Relaxed structures from a DFT study of interstitial H in amorphous In-Ga-Zn oxide (In:Ga:Zn = 3:1:2)

They can include metastable forms and reference structures, such as a clean host or a free molecule. Learned potentials proposed many of the starting structures, and made any amorphous part.

A periodic cell (Ga12HIn36O96Zn24, charge +1), relaxed in HSE06:
169
Lattice="12.9333 0 0 0 12.9333 0 0 0 12.9333" pbc="T T T"
O 4.86 8.461 0.003
O 7.138 6.69 0.249
O 8.023 4.115 0.294
O 7.124 10.636 0.327
Ga 1.086 4.81 0.478
Zn 3.401 2.456 0.56
O 7.622 0.764 0.65
In 6.123 4.774 0.78
O 10.585 12.766 0.873
O 10.28 2.981 0.968
O 4.288 5.553 0.975
O 12.248 5.049 1.082
In 8.92 11.551 1.085
O 0.292 0.487 1.201
Zn 11.177 6.694 1.222
Ga 0.09 11.602 1.23
O 1.8 6.409 1.337
Zn 8.531 7.72 1.287
Zn 5.963 9.271 1.348
O 12.138 8.411 1.422
In 1.293 8.507 1.416
O 1.98 3.533 1.494
O 9.692 9.64 1.611
O 1.765 10.85 1.892
O 3.2 0.969 2.049
In 3.658 11.794 1.978
O 5.648 12.578 2.136
In 8.912 4.241 2.243
In 10.82 1.353 2.271
O 9.575 6.333 2.284
Ga 7.249 0.993 2.511
O 7.204 8.399 2.629
In 1.308 1.578 2.714
In 3.172 5.3 2.695
Ga 11.163 9.418 2.679
O 4.793 10.065 2.773
O 12.266 10.848 2.787
O 8.799 2.092 2.859
O 6.886 4.866 2.867
O 8.104 12.182 2.963
O 12.449 2.473 3.054
In 12.419 4.483 3.31
Zn 4.177 1.872 3.51
O 6.076 1.96 3.542
O 1.624 8.551 3.482
O 4.293 6.836 3.635
In 6.26 11.276 3.723
O 10.348 4.273 3.82
O 12.117 6.522 3.787
In 6.423 6.78 3.791
O 4.085 3.845 3.938
O 1.464 5.114 4.04
O 10.889 0.213 4.108
Zn 8.491 8.896 4.051
In 1.092 10.59 4.075
H 12.62 12.704 4.058
In 3.725 8.749 4.2
O 0.659 12.711 4.239
O 10.454 8.942 4.287
In 10.169 6.326 4.408
O 2.356 1.837 4.562
Zn 9.285 2.585 4.693
In 6.16 3.692 4.755
O 3.096 10.664 4.776
In 9.099 12.166 4.816
In 0.842 7.061 4.903
O 8.305 7.087 4.881
O 7.747 10.396 5.039
O 8.14 0.893 5.413
In 2.417 3.76 5.411
O 5.525 8.381 5.372
O 5.484 12.278 5.381
O 6.124 5.641 5.617
O 8.114 3.812 5.723
Zn 1.687 0.535 5.836
O 0.179 9.916 5.81
Zn 11.197 9.91 5.796
O 2.576 7.574 5.95
In 11.499 0.648 6.089
O 10.609 2.435 6.142
Ga 4.087 11.383 6.16
In 4.427 6.62 6.284
O 0.495 3.761 6.401
O 10.443 11.749 6.401
O 5.528 2.635 6.534
O 10.304 5.886 6.547
In 8.022 5.772 6.638
In 6.514 0.828 6.651
O 3.537 4.783 6.77
O 12.848 6.824 6.849
In 6.771 9.287 6.756
O 2.79 12.367 6.95
O 0.234 0.735 7.287
O 2.936 2.224 7.38
In 12.015 4.84 7.394
In 9.117 2.856 7.471
O 4.859 10.298 7.47
Zn 10.959 7.448 7.622
O 10.771 9.315 7.592
O 7.644 7.588 7.699
Zn 0.386 10.008 7.685
Zn 1.011 2.522 7.763
Ga 4.432 3.456 7.806
Zn 1.61 7.145 7.794
O 7.676 10.679 8.034
O 7.992 1.299 8.127
Ga 3.514 0.65 8.172
O 4.463 7.502 8.201
O 5.263 0.101 8.258
In 9.761 10.956 8.28
O 8.425 4.578 8.407
O 10.948 3.399 8.736
O 5.392 4.818 8.696
O 1.647 8.88 8.744
In 3.646 9.297 8.9
O 2.361 5.878 9.079
O 12.777 10.971 9.22
In 6.039 11.33 9.196
Zn 0.444 12.759 9.166
Ga 4.182 6.046 9.295
O 10.025 6.916 9.313
O 12.442 5.684 9.432
Ga 8.266 7.43 9.419
O 2.313 0.447 9.554
O 0.936 3.236 9.564
Zn 9.978 4.879 9.598
O 9.932 12.404 9.623
O 4.205 2.679 9.67
Zn 6.976 4.363 9.707
In 8.29 0.841 10.071
Ga 1.085 5.04 10.078
Zn 11.973 2.554 10.182
Zn 2.437 2.35 10.342
O 5.066 9.834 10.292
O 7.515 6.099 10.52
O 7.712 8.746 10.576
O 7.114 2.644 10.664
Zn 11.407 6.803 10.733
O 2.553 10.74 10.683
O 12.508 0.711 10.758
In 0.732 9.786 10.774
O 7.183 12.103 10.784
O 4.526 6.577 10.99
Ga 5.362 2.342 11.102
O 12.2 8.437 11.186
O 4.992 0.569 11.403
O 9.742 1.535 11.374
Zn 7.982 10.416 11.386
In 3.109 12.617 11.378
O 10.406 5.035 11.524
In 6.217 7.651 11.546
In 10.856 12.62 11.565
O 1.736 5.312 11.782
O 12.693 3.202 12.016
Zn 3.783 9.785 11.991
O 9.734 10.875 12.032
O 2.347 1.508 12.112
Zn 8.673 5.834 12.175
Zn 0.429 1.421 12.44
O 2.101 8.612 12.455
O 12.555 10.904 12.524
In 3.242 6.785 12.596
In 10.974 9.303 12.601
Zn 8.599 2.297 12.734
O 9.959 7.443 12.719
O 5.053 3.106 12.77
Ga 11.248 3.957 12.758
In 6.071 12.447 12.831
O 4.087 11.513 12.914

A periodic cell (Ga12HIn36O96Zn24, charge +1), relaxed in r2SCAN:
169
Lattice="12.9333 0 0 0 12.9333 0 0 0 12.9333" pbc="T T T"
O 4.833 8.481 0.009
O 7.163 6.725 0.219
O 8.011 4.101 0.29
O 7.093 10.602 0.314
Ga 1.116 4.922 0.513
O 7.668 0.714 0.63
Zn 3.32 2.516 0.625
In 6.109 4.78 0.77
O 10.313 2.97 0.944
O 10.7 12.625 0.898
O 4.33 5.661 1.038
O 12.257 5.056 1.059
In 8.902 11.54 1.074
Zn 11.199 6.699 1.186
Ga 12.722 11.695 1.249
O 0.18 0.572 1.26
Zn 8.523 7.742 1.268
O 1.8 6.529 1.355
O 12.13 8.436 1.37
In 1.293 8.663 1.403
Zn 5.939 9.269 1.358
O 2.005 3.681 1.547
O 9.634 9.571 1.573
O 1.624 10.957 1.907
In 3.578 11.797 1.973
O 3.103 0.978 2.065
O 5.58 12.589 2.097
In 10.881 1.361 2.199
In 8.929 4.254 2.239
O 9.586 6.363 2.239
Ga 7.278 1 2.487
O 7.161 8.388 2.624
In 3.149 5.332 2.715
Ga 11.116 9.365 2.653
O 8.784 2.134 2.811
O 4.736 10.062 2.763
O 12.145 10.844 2.837
O 6.896 4.865 2.863
O 8.046 12.175 2.946
In 1.218 1.332 2.954
O 12.468 2.467 3.205
In 12.493 4.511 3.303
Zn 4.189 1.864 3.444
O 6.08 1.922 3.524
O 1.639 8.642 3.471
In 6.212 11.288 3.703
O 10.405 4.297 3.795
O 12.155 6.574 3.755
O 4.252 6.819 3.76
In 6.398 6.763 3.802
O 4.139 3.838 3.9
O 10.659 0.26 3.954
Zn 8.44 8.876 4.04
In 1.027 10.689 4.105
O 1.478 5.138 4.15
In 3.694 8.794 4.24
O 10.409 8.836 4.257
In 10.193 6.359 4.38
O 0.639 12.739 4.516
O 2.451 1.796 4.626
Zn 9.444 2.509 4.628
In 6.241 3.654 4.724
O 3.085 10.734 4.831
In 9.046 12.169 4.828
O 8.293 7.061 4.867
In 0.793 7.241 4.947
O 7.736 10.389 5.024
O 8.169 0.951 5.435
In 2.526 3.727 5.357
O 5.542 8.391 5.373
O 5.523 12.298 5.404
O 6.131 5.59 5.644
In 11.809 0.448 5.68
O 8.234 3.769 5.659
O 0.18 9.641 5.746
Zn 11.189 9.853 5.702
Zn 1.853 0.461 5.939
O 10.849 2.287 6.037
O 2.576 7.648 5.986
H 12.32 3.085 6.092
Ga 4.132 11.407 6.203
In 4.422 6.63 6.254
O 10.542 11.678 6.269
O 0.194 3.632 6.379
O 5.528 2.664 6.528
O 10.316 5.912 6.544
In 8.048 5.713 6.624
In 6.545 0.86 6.684
O 3.464 4.813 6.79
In 6.811 9.281 6.757
O 12.882 6.816 6.914
O 2.914 12.371 7.125
O 0.269 0.712 7.285
O 2.926 2.249 7.365
In 9.287 2.759 7.363
O 4.927 10.304 7.5
In 12.017 4.989 7.594
Zn 10.837 7.481 7.608
O 10.924 9.335 7.589
O 7.694 7.567 7.676
Zn 0.213 9.859 7.682
Zn 1.007 2.444 7.785
Ga 4.419 3.485 7.79
Zn 1.673 7.158 7.802
O 7.763 10.676 8.024
O 8.062 1.317 8.127
O 4.464 7.519 8.198
In 9.869 11.009 8.222
O 5.354 0.146 8.328
Ga 3.606 0.744 8.302
O 8.434 4.459 8.359
O 10.979 3.404 8.722
O 5.374 4.806 8.714
O 1.62 8.88 8.749
In 3.634 9.341 8.903
O 2.374 5.89 9.1
Zn 0.459 12.744 9.099
O 12.74 10.973 9.185
In 6.089 11.304 9.192
Ga 4.197 6.074 9.311
O 10.015 6.847 9.297
Ga 8.262 7.396 9.411
O 0.951 3.294 9.514
O 2.286 0.508 9.584
O 4.193 2.583 9.63
Zn 9.878 4.797 9.626
O 12.446 5.721 9.572
O 9.963 12.429 9.604
Zn 6.984 4.308 9.672
In 8.306 0.844 10.078
Ga 1.11 5.075 10.135
Zn 11.995 2.529 10.155
O 5.137 9.756 10.312
Zn 2.398 2.394 10.382
O 7.498 6.058 10.486
O 7.784 8.723 10.583
O 2.611 10.749 10.57
O 12.56 0.715 10.748
O 7.102 2.631 10.7
In 0.762 9.776 10.725
Zn 11.302 6.81 10.817
O 7.186 12.105 10.801
O 4.541 6.567 11.016
Ga 5.338 2.332 11.123
O 12.171 8.47 11.09
O 4.964 0.562 11.418
O 9.773 1.505 11.405
Zn 7.971 10.411 11.366
In 3.055 12.638 11.394
O 10.333 4.958 11.508
In 6.208 7.706 11.517
In 10.917 12.571 11.521
O 1.799 5.34 11.812
O 12.708 3.213 11.949
Zn 3.794 9.802 11.946
O 9.705 10.879 12.021
O 2.326 1.558 12.147
Zn 8.645 5.814 12.161
O 2.079 8.693 12.405
Zn 0.414 1.451 12.474
In 10.972 9.308 12.544
O 12.522 10.955 12.483
In 3.261 6.857 12.629
O 10.039 7.385 12.609
Zn 8.597 2.301 12.716
Ga 11.272 3.949 12.723
O 4.985 3.129 12.773
In 6.04 12.427 12.838
O 4.019 11.502 12.904

A periodic cell (Ga12HIn36O96Zn24, charge +1), relaxed in HSE06:
169
Lattice="12.9333 0 0 0 12.9333 0 0 0 12.9333" pbc="T T T"
O 4.85 8.492 0.029
O 8.02 4.068 0.314
O 7.172 6.651 0.27
O 7.104 10.625 0.316
Ga 1.126 4.905 0.502
O 7.613 0.742 0.628
Zn 3.309 2.478 0.607
In 6.119 4.716 0.787
O 10.552 12.753 0.794
O 10.328 2.985 0.961
O 4.351 5.631 0.981
O 12.274 5.058 1.054
In 8.899 11.542 1.063
Zn 11.209 6.701 1.203
O 0.177 0.506 1.264
Zn 8.557 7.715 1.275
Ga 0.008 11.609 1.26
O 1.825 6.49 1.374
O 12.143 8.429 1.415
In 1.298 8.586 1.447
Zn 5.961 9.288 1.378
O 2.039 3.679 1.513
O 9.684 9.631 1.603
O 1.713 10.924 1.943
In 3.633 11.789 1.986
O 3.092 0.948 2.079
O 5.596 12.589 2.116
In 10.879 1.338 2.185
In 8.942 4.235 2.261
O 9.605 6.326 2.256
Ga 7.278 0.996 2.486
O 7.208 8.373 2.612
In 3.202 5.306 2.672
Ga 11.154 9.404 2.681
O 8.789 2.124 2.807
O 4.787 10.068 2.801
O 12.227 10.85 2.828
O 6.905 4.848 2.869
O 8.055 12.171 2.936
In 1.21 1.289 2.962
O 12.481 2.45 3.133
In 12.476 4.471 3.285
Zn 4.188 1.847 3.438
O 6.079 1.933 3.504
O 1.643 8.622 3.501
O 12.186 6.512 3.74
O 4.299 6.831 3.683
In 6.235 11.316 3.726
O 10.405 4.285 3.822
In 6.428 6.758 3.78
O 10.675 0.256 3.945
O 4.16 3.834 3.878
Zn 8.472 8.87 4.042
O 1.515 5.077 4.096
In 1.062 10.688 4.146
In 3.732 8.779 4.249
O 10.448 8.85 4.272
In 10.228 6.356 4.368
O 0.649 12.748 4.521
O 2.444 1.81 4.615
Zn 9.413 2.455 4.644
In 6.24 3.64 4.71
O 3.11 10.714 4.826
In 9.063 12.167 4.805
O 8.321 7.035 4.857
In 0.922 7.076 4.862
O 7.752 10.387 5.02
In 2.57 3.721 5.33
O 8.124 0.907 5.392
O 5.595 8.355 5.378
O 5.52 12.308 5.405
O 6.146 5.578 5.624
In 11.808 0.432 5.686
O 8.22 3.731 5.675
O 0.186 9.831 5.823
Zn 11.21 9.844 5.768
O 2.674 7.655 5.923
Zn 1.837 0.498 5.957
O 10.813 2.238 6.048
H 12.237 3.112 6.144
Ga 4.132 11.418 6.197
In 4.466 6.621 6.258
O 10.521 11.712 6.269
O 0.102 3.67 6.394
O 5.504 2.663 6.51
O 10.294 5.973 6.545
In 8.036 5.664 6.585
In 6.544 0.882 6.674
In 6.82 9.3 6.748
O 3.481 4.813 6.757
O 0.146 6.726 6.761
O 2.913 12.382 7.109
O 0.255 0.736 7.291
O 2.89 2.263 7.36
In 9.322 2.779 7.394
O 4.932 10.298 7.464
In 12.012 5.15 7.558
Zn 10.174 7.597 7.582
O 10.716 9.348 7.584
O 7.867 7.594 7.664
Zn 0.38 9.96 7.694
Zn 0.957 2.507 7.763
Ga 4.397 3.478 7.78
Zn 1.71 7.179 7.766
O 7.713 10.691 8.029
O 8.074 1.335 8.1
O 4.555 7.501 8.193
In 9.8 11.072 8.196
O 5.336 0.169 8.296
Ga 3.581 0.756 8.295
O 8.432 4.484 8.35
O 10.99 3.468 8.705
O 5.353 4.786 8.713
O 1.701 8.891 8.737
In 3.691 9.306 8.874
O 2.4 5.9 9.079
Zn 0.43 12.76 9.115
O 12.761 10.962 9.199
In 6.06 11.356 9.183
Ga 4.209 6.074 9.311
O 9.929 6.851 9.386
O 0.945 3.312 9.523
O 12.473 5.779 9.53
Ga 8.163 7.362 9.488
O 2.283 0.487 9.584
O 4.164 2.571 9.618
Zn 6.973 4.279 9.642
Zn 9.891 4.812 9.634
O 9.925 12.449 9.601
In 8.27 0.866 10.058
Ga 1.121 5.1 10.104
Zn 11.984 2.556 10.157
O 5.048 9.9 10.289
Zn 2.366 2.364 10.373
O 7.438 6.013 10.533
O 7.053 2.611 10.646
O 7.634 8.708 10.597
O 2.523 10.765 10.693
O 12.506 0.71 10.752
Zn 11.335 6.849 10.762
In 0.724 9.803 10.772
O 7.191 12.111 10.785
O 4.503 6.63 11
Ga 5.311 2.311 11.106
O 12.194 8.465 11.176
O 9.736 1.564 11.348
O 4.956 0.541 11.398
Zn 7.96 10.401 11.364
In 3.056 12.626 11.402
O 10.365 4.996 11.524
In 10.835 12.622 11.529
In 6.201 7.616 11.631
O 1.765 5.368 11.798
O 12.693 3.189 11.965
Zn 3.779 9.808 11.972
O 9.713 10.855 11.995
O 2.303 1.522 12.141
Zn 8.657 5.774 12.191
Zn 0.388 1.416 12.475
O 2.097 8.662 12.48
O 12.543 10.915 12.541
In 3.248 6.849 12.629
In 10.975 9.319 12.597
Ga 11.28 3.96 12.735
O 9.992 7.428 12.679
Zn 8.636 2.268 12.762
O 4.982 3.096 12.763
In 6.043 12.434 12.828
O 4.053 11.514 12.925

A periodic cell (Ga12HIn36O96Zn24, charge -1), relaxed in r2SCAN:
169
Lattice="12.9333 0 0 0 12.9333 0 0 0 12.9333" pbc="T T T"
O 4.824 8.453 0.026
O 4.149 11.431 0.005
O 7.131 6.742 0.197
O 8.03 4.139 0.264
O 7.1 10.608 0.311
Ga 1.088 4.917 0.506
O 7.589 0.786 0.618
Zn 3.337 2.61 0.639
In 6.121 4.817 0.752
O 10.499 12.794 0.771
O 10.296 2.992 0.951
O 4.294 5.616 1
O 12.239 5.066 1.081
In 8.888 11.545 1.069
Ga 0.129 11.646 1.158
O 0.092 0.565 1.309
O 1.796 6.53 1.338
Zn 11.171 6.7 1.252
Zn 8.51 7.747 1.258
O 12.119 8.417 1.405
In 1.277 8.616 1.422
Zn 5.927 9.292 1.351
O 1.993 3.719 1.574
O 9.645 9.623 1.613
O 1.75 10.933 1.956
In 3.651 11.829 1.972
O 3.088 0.987 2.071
O 5.62 12.61 2.139
In 10.895 1.342 2.185
In 8.917 4.247 2.238
O 9.541 6.361 2.275
Ga 7.236 1.011 2.493
O 7.175 8.414 2.616
Ga 11.158 9.458 2.644
In 3.149 5.348 2.712
O 12.26 10.886 2.742
O 8.759 2.133 2.81
O 4.765 10.078 2.798
O 6.885 4.893 2.855
O 8.058 12.181 2.944
In 1.206 1.322 2.985
O 12.46 2.469 3.202
In 12.479 4.5 3.351
Zn 4.136 1.925 3.471
O 6.032 1.989 3.484
O 1.62 8.646 3.485
O 4.278 6.859 3.695
In 6.239 11.297 3.738
O 10.381 4.292 3.805
O 12.116 6.572 3.762
In 6.417 6.794 3.803
O 10.703 0.234 3.948
O 4.098 3.892 3.949
Zn 8.487 8.914 4.001
O 1.467 5.221 4.098
In 1.03 10.714 4.141
In 3.692 8.793 4.239
O 10.445 8.923 4.247
In 10.166 6.347 4.392
O 2.448 1.841 4.639
Zn 9.369 2.502 4.632
O 0.661 12.764 4.563
In 6.2 3.676 4.737
In 9.077 12.188 4.826
O 8.3 7.119 4.892
In 0.78 7.239 4.932
O 3.068 10.697 4.875
O 7.756 10.392 5.039
O 8.049 0.909 5.348
In 2.417 3.803 5.403
O 5.534 8.396 5.386
O 5.483 12.26 5.434
O 6.143 5.623 5.635
In 11.819 0.545 5.704
O 8.189 3.783 5.67
Zn 11.191 9.883 5.74
O 0.181 9.671 5.775
Zn 1.882 0.525 5.989
O 10.689 2.24 6.047
O 2.575 7.609 5.976
In 4.43 6.63 6.274
Ga 4.1 11.374 6.25
O 10.542 11.709 6.3
O 0.503 3.732 6.376
O 5.549 2.652 6.537
O 10.315 5.88 6.538
In 8.053 5.721 6.638
In 6.504 0.823 6.686
O 3.531 4.798 6.797
In 6.821 9.275 6.755
O 12.849 6.816 6.877
O 2.884 12.342 7.165
O 0.262 0.713 7.324
O 2.951 2.179 7.407
In 9.238 2.768 7.395
In 12.053 4.832 7.4
O 4.912 10.269 7.535
Zn 10.984 7.43 7.626
O 10.914 9.317 7.607
Zn 0.997 2.478 7.748
O 7.664 7.557 7.695
Zn 0.227 9.864 7.714
Ga 4.422 3.445 7.795
Zn 1.639 7.11 7.794
O 7.756 10.659 8.042
O 8.037 1.276 8.098
O 4.444 7.5 8.215
In 9.865 11.003 8.234
O 5.345 0.102 8.355
Ga 3.59 0.69 8.38
O 8.44 4.476 8.388
O 10.98 3.371 8.696
O 5.383 4.783 8.728
O 1.586 8.82 8.745
In 3.612 9.308 8.95
O 2.364 5.846 9.09
Zn 0.459 12.757 9.141
O 12.769 10.966 9.232
In 6.07 11.257 9.213
Ga 4.184 6.037 9.306
O 10.04 6.867 9.283
O 12.435 5.677 9.435
Ga 8.291 7.403 9.412
O 0.924 3.25 9.528
O 4.205 2.573 9.628
Zn 9.972 4.822 9.578
O 9.921 12.424 9.62
O 2.286 0.466 9.666
Zn 6.988 4.313 9.701
In 8.267 0.856 10.062
Ga 1.071 5.035 10.097
Zn 11.972 2.513 10.168
O 5.222 9.64 10.326
Zn 2.408 2.399 10.364
O 7.499 6.075 10.483
O 2.71 10.643 10.501
O 7.854 8.713 10.611
O 7.059 2.609 10.683
Zn 11.396 6.778 10.742
O 12.522 0.708 10.775
In 0.788 9.773 10.768
O 7.159 12.112 10.808
O 4.525 6.562 11.006
Ga 5.302 2.304 11.145
O 12.198 8.422 11.125
O 9.745 1.591 11.331
Zn 7.976 10.419 11.363
O 4.858 0.553 11.453
O 10.389 5.032 11.491
In 6.193 7.738 11.479
In 10.855 12.621 11.548
In 2.908 12.621 11.568
O 1.708 5.39 11.791
Zn 3.824 9.792 11.948
O 12.679 3.198 11.975
O 9.713 10.861 12.004
Zn 8.658 5.853 12.144
O 2.339 1.775 12.157
O 2.07 8.713 12.432
Zn 0.464 1.427 12.484
O 12.486 10.842 12.53
H 1.456 12.223 12.522
In 3.244 6.854 12.614
In 10.959 9.282 12.553
Zn 8.6 2.306 12.721
Ga 11.258 3.971 12.73
O 9.967 7.413 12.705
O 5.03 3.141 12.789
In 6.045 12.445 12.81

A periodic cell (Ga12HIn36O96Zn24, charge -1), relaxed in HSE06:
169
Lattice="12.9333 0 0 0 12.9333 0 0 0 12.9333" pbc="T T T"
O 4.864 8.46 0.024
O 4.166 11.44 0.018
O 7.135 6.721 0.18
O 8.027 4.133 0.274
O 7.125 10.631 0.318
Ga 1.109 4.952 0.512
O 7.554 0.805 0.628
Zn 3.325 2.609 0.616
In 6.126 4.813 0.749
O 10.464 12.83 0.744
O 10.3 2.998 0.948
O 4.314 5.632 0.995
O 12.255 5.069 1.068
In 8.908 11.537 1.081
Zn 11.17 6.697 1.249
Ga 0.161 11.622 1.195
O 0.095 0.534 1.317
O 1.82 6.542 1.349
Zn 8.514 7.717 1.26
O 12.129 8.398 1.444
In 1.273 8.609 1.445
Zn 5.942 9.303 1.369
O 2.024 3.752 1.551
O 9.682 9.645 1.619
O 1.781 10.942 2.003
In 3.665 11.836 1.972
O 3.078 0.982 2.09
In 10.893 1.342 2.178
In 8.912 4.234 2.239
O 5.617 12.612 2.161
O 9.55 6.332 2.274
Ga 7.229 1.014 2.499
O 7.194 8.39 2.614
In 3.174 5.344 2.702
Ga 11.174 9.455 2.666
O 8.76 2.13 2.804
O 6.886 4.893 2.849
O 4.784 10.087 2.819
O 12.291 10.867 2.771
O 8.056 12.178 2.936
In 1.196 1.289 2.999
O 12.475 2.47 3.146
In 12.469 4.484 3.325
Zn 4.126 1.936 3.474
O 6.027 2.007 3.476
O 1.613 8.636 3.506
O 4.293 6.87 3.666
O 10.382 4.275 3.796
O 12.115 6.532 3.781
In 6.421 6.783 3.799
In 6.238 11.317 3.755
O 10.703 0.24 3.94
O 4.098 3.9 3.951
Zn 8.493 8.902 4.014
O 1.468 5.196 4.068
In 3.699 8.783 4.24
In 1.05 10.714 4.169
O 10.452 8.929 4.26
In 10.168 6.314 4.386
O 2.425 1.86 4.638
Zn 9.346 2.48 4.638
O 0.658 12.767 4.575
In 6.195 3.675 4.741
In 9.073 12.195 4.806
O 8.311 7.09 4.878
In 0.809 7.168 4.905
O 3.076 10.663 4.901
O 7.747 10.389 5.029
O 8.011 0.882 5.322
In 2.41 3.81 5.391
O 5.531 8.376 5.393
O 5.477 12.255 5.447
O 6.146 5.62 5.63
In 11.805 0.523 5.711
O 8.183 3.781 5.674
O 0.182 9.776 5.822
Zn 11.199 9.892 5.756
O 2.583 7.566 5.948
Zn 1.875 0.544 6.003
O 10.659 2.195 6.053
In 4.439 6.619 6.279
Ga 4.098 11.369 6.262
O 10.509 11.725 6.289
O 0.505 3.768 6.388
O 5.543 2.648 6.535
O 10.321 5.883 6.534
In 8.057 5.724 6.625
In 6.499 0.828 6.685
In 6.804 9.27 6.748
O 3.538 4.786 6.774
O 12.852 6.837 6.852
O 2.893 12.358 7.16
O 0.246 0.723 7.326
O 2.939 2.176 7.408
In 9.247 2.788 7.399
In 12.063 4.87 7.401
O 4.901 10.259 7.539
Zn 10.966 7.455 7.606
O 10.85 9.336 7.605
Zn 0.988 2.493 7.741
O 7.664 7.558 7.682
Zn 0.292 9.914 7.735
Ga 4.408 3.438 7.785
Zn 1.644 7.128 7.78
O 7.723 10.651 8.025
O 8.037 1.299 8.077
O 4.435 7.492 8.205
In 9.81 11.013 8.201
O 5.348 0.088 8.349
Ga 3.596 0.697 8.387
O 8.442 4.49 8.374
O 10.986 3.399 8.679
O 1.62 8.823 8.741
O 5.34 4.765 8.751
In 3.624 9.299 8.964
O 2.359 5.84 9.071
In 6.064 11.249 9.208
Zn 0.452 12.759 9.151
Ga 4.169 6.045 9.309
O 10.037 6.884 9.278
O 12.804 10.957 9.272
O 12.444 5.687 9.422
Ga 8.285 7.413 9.402
O 0.928 3.261 9.531
O 4.196 2.532 9.612
Zn 9.977 4.845 9.569
O 9.86 12.403 9.605
O 2.292 0.445 9.668
Zn 6.98 4.321 9.676
In 8.215 0.859 10.036
Ga 1.076 5.047 10.094
Zn 11.984 2.531 10.158
O 5.219 9.653 10.315
Zn 2.399 2.376 10.357
O 7.503 6.081 10.468
O 2.712 10.622 10.528
O 7.028 2.608 10.644
O 7.832 8.722 10.597
Zn 11.41 6.804 10.714
O 12.475 0.697 10.769
In 0.796 9.787 10.816
O 7.147 12.106 10.797
O 4.507 6.613 10.993
Ga 5.289 2.301 11.137
O 12.227 8.419 11.164
O 9.678 1.581 11.308
Zn 8.002 10.426 11.37
O 4.857 0.556 11.482
O 10.4 5.043 11.492
In 6.204 7.729 11.482
In 10.783 12.661 11.519
In 2.919 12.613 11.568
O 1.698 5.414 11.788
O 12.65 3.167 11.965
Zn 3.843 9.796 11.965
O 9.749 10.858 12.007
Zn 8.662 5.845 12.135
O 2.324 1.759 12.151
Zn 0.45 1.397 12.478
O 2.099 8.709 12.483
H 1.46 12.216 12.505
In 3.265 6.872 12.629
In 10.982 9.282 12.58
O 12.554 10.765 12.6
Zn 8.598 2.295 12.741
Ga 11.264 3.977 12.73
O 9.965 7.434 12.722
O 5.015 3.167 12.761
In 6.054 12.446 12.816
